Relaxed structures: P-6m2 WN(0001) on Fm-3m K2Te(111)

4 cells of WN(0001) on 1 of K2Te(111), with [11-20] along [10-1]; the film is strained by +1.1% and +1.1% in the plane and −0.6% along its normal. The learned potential PET-MAD placed the film on the substrate, for up to three pairs of terminations. DFT then relaxed up to 6 Å on each side of the interface, with the rest of the substrate held and the rest of the film rigid, and the same atoms of each slab alone.

The interface (8 K, 16 N, 4 Te and 16 W atoms), relaxed in r2SCAN+rVV10:
44
Lattice="5.7496 0 0 -2.8748 4.9793 0 0 0 43.2" pbc="T T F"
K -0.001 3.322 7.306
Te 0 0.001 8.412
K 2.883 1.669 9.625
K 0 0 11.959
Te 2.875 1.66 13.132
K 0 3.32 14.306
K 2.875 1.66 16.653
Te 0 3.32 17.827
K 0 0 19
K -0.019 3.32 21.494
Te 5.729 0.001 22.504
K 2.85 1.662 23.976
N 2.845 0.007 26.202
N 5.72 0.005 26.207
N 1.409 2.494 26.202
N 4.281 2.494 26.203
W 1.405 0.833 27.344
W 4.287 0.833 27.343
W -0.029 3.324 27.335
W 2.846 3.328 27.344
N 2.846 0.004 28.838
N 5.721 0.004 28.845
N 1.407 2.495 28.838
N 4.284 2.494 28.838
W 1.406 0.837 30.221
W 4.28 0.837 30.221
W -0.033 3.327 30.217
W 2.843 3.325 30.221
N 2.837 0.011 31.631
N 5.712 0.011 31.631
N 1.4 2.5 31.631
N 4.275 2.5 31.631
W 1.406 0.844 33.077
W 4.281 0.844 33.077
W -0.031 3.334 33.077
W 2.844 3.334 33.077
N 2.842 0.014 34.437
N 5.717 0.014 34.437
N 1.405 2.504 34.437
N 4.28 2.504 34.437
W 1.403 0.846 35.859
W 4.278 0.846 35.859
W -0.034 3.335 35.859
W 2.84 3.335 35.859

The strained slab of P-6m2 WN(0001) alone (16 N and 16 W atoms), relaxed in r2SCAN+rVV10:
32
Lattice="5.7496 0 0 -2.8748 4.9793 0 0 0 23.04" pbc="T T F"
N 2.844 0.002 6.701
N 5.719 0.002 6.701
N 1.406 2.491 6.701
N 4.281 2.491 6.701
W 1.407 0.831 7.808
W 4.282 0.831 7.808
W -0.03 3.321 7.808
W 2.844 3.321 7.807
N 1.411 2.488 9.338
N 4.286 2.488 9.337
N -0.026 4.977 9.337
N 2.849 4.977 9.338
W 1.41 0.828 10.704
W 4.285 0.828 10.705
W -0.028 3.318 10.705
W 2.847 3.318 10.705
N 2.842 0.002 12.119
N 5.717 0.002 12.119
N 1.404 2.491 12.119
N 4.279 2.491 12.119
W 1.411 0.836 13.564
W 4.285 0.836 13.564
W -0.027 3.325 13.564
W 2.848 3.325 13.564
N 2.847 0.005 14.924
N 5.722 0.005 14.924
N 1.409 2.495 14.924
N 4.284 2.495 14.924
W 1.408 0.837 16.347
W 4.282 0.837 16.347
W -0.03 3.327 16.347
W 2.845 3.327 16.347

The interface (8 K, 16 N, 4 Te and 16 W atoms), relaxed in r2SCAN+rVV10:
44
Lattice="5.7496 0 0 -2.8748 4.9793 0 0 0 43.2" pbc="T T F"
K -0.001 3.322 7.01
Te 0 0.001 8.116
K 2.883 1.669 9.329
K 0 0 11.663
Te 2.875 1.66 12.836
K 0 3.32 14.01
K 2.875 1.66 16.357
Te 0 3.32 17.531
K 0 0 18.705
K -0.045 3.34 21.262
Te 5.704 0.018 22.012
K 2.823 1.685 22.119
W -2.789 4.899 24.926
W -1.284 2.418 25.154
W 1.56 2.39 25.178
W 0.113 4.832 25.151
N 1.528 0.699 26.505
N 4.474 0.704 26.52
N 0.117 3.22 26.535
N 3.006 3.261 26.501
W -1.341 2.37 27.901
W 1.568 2.384 27.889
W -2.728 4.862 27.892
W 0.123 4.909 27.901
N 1.578 0.736 29.345
N 4.441 0.724 29.341
N 0.127 3.215 29.337
N 3 3.197 29.343
W -1.313 2.386 30.759
W 1.561 2.386 30.759
W -2.751 4.876 30.759
W 0.124 4.876 30.759
N 1.562 0.727 32.114
N 4.437 0.727 32.114
N 0.124 3.217 32.114
N 2.999 3.217 32.114
W -1.313 2.391 33.658
W 1.562 2.391 33.658
W -2.751 4.881 33.658
W 0.124 4.881 33.658
N 1.562 0.733 34.773
N 4.436 0.733 34.773
N 0.124 3.223 34.773
N 2.999 3.223 34.773

The strained slab of P-6m2 WN(0001) alone (16 N and 16 W atoms), relaxed in r2SCAN+rVV10:
32
Lattice="5.7496 0 0 -2.8748 4.9793 0 0 0 23.04" pbc="T T F"
W 1.46 2.43 6.689
W 4.335 2.43 6.69
W 0.023 4.92 6.69
W 2.897 4.92 6.689
N 1.453 0.775 8.087
N 4.327 0.775 8.087
N 0.015 3.264 8.087
N 2.89 3.264 8.088
W 1.466 2.427 9.477
W 4.341 2.427 9.477
W 0.028 4.916 9.477
W 2.904 4.917 9.477
N 1.477 0.761 10.915
N 4.352 0.761 10.915
N 0.04 3.25 10.915
N 2.914 3.251 10.915
W 1.473 2.422 12.334
W 4.348 2.422 12.334
W 0.036 4.912 12.334
W 2.911 4.912 12.334
N 1.474 0.764 13.689
N 4.349 0.764 13.689
N 0.036 3.253 13.689
N 2.911 3.253 13.689
W -1.401 2.427 15.234
W 1.474 2.427 15.234
W -2.839 4.917 15.234
W 0.036 4.917 15.234
N 1.474 0.769 16.349
N 4.348 0.769 16.349
N 0.036 3.259 16.349
N 2.911 3.259 16.349
